Relaxed point defects in In4SbTe3 (I4/mmm)

Each is one defect in a periodic cell, named by the atoms that it adds and removes. Nearby atoms may have rearranged, and its site needn't be the most stable one. Unless it was free, the lattice is the bulk crystal's, which may come from another functional.

One In vacancy (In23Sb6Te18), relaxed in r2SCAN+rVV10:
47
Lattice="3.0712 -9.2137 -6.1571 3.0712 9.2137 -6.1571 12.2849 24.5698 0" pbc="T T T"
Te 6.149 3.052 -9.255
In 6.169 6.053 -9.298
In 9.207 9.209 -9.254
In 12.282 12.285 -9.299
In 12.152 18.42 -9.339
Te 15.345 18.416 -9.261
Te 9.217 6.138 -9.216
Te 9.2 12.283 -9.225
Te 12.283 15.365 -9.245
In 15.379 21.521 -9.178
Te 15.402 24.568 -9.225
Sb 3.078 -3.063 -6.158
In 3.099 0 -6.163
In 6.14 3.048 -6.186
Te 6.143 6.144 -6.153
In 9.226 6.145 -6.156
In 6.124 9.212 -6.152
Sb 9.22 9.21 -6.187
In 12.278 9.213 -6.164
Te 6.135 12.274 -6.155
In 9.211 12.286 -6.169
Te 12.293 12.288 -6.159
In 9.19 18.427 -6.187
Te 12.29 18.43 -6.187
In 15.349 18.411 -6.151
In 12.288 21.499 -6.156
Sb 15.351 27.635 -6.157
Te 6.141 0 -6.078
In 3.079 6.162 -6.13
Sb 9.204 15.349 -6.133
In 12.307 15.356 -6.124
Te 12.289 24.57 -6.139
Te 3.066 -0.002 -3.078
In 3.037 3.164 -3.148
Te 3.063 6.167 -3.074
Te 6.097 9.216 -3.092
Te 9.21 12.283 -3.088
In 9.342 15.359 -3.114
Te 9.221 18.424 -3.076
Te 12.299 21.506 -3.098
In 6.111 6.17 -3.005
In 6.123 12.266 -3.023
In 12.32 18.402 -3.031
In 12.294 24.585 -2.928
In 3.084 6.166 -0.011
Sb 6.146 12.296 -0.01
Sb 12.295 24.571 -0.039
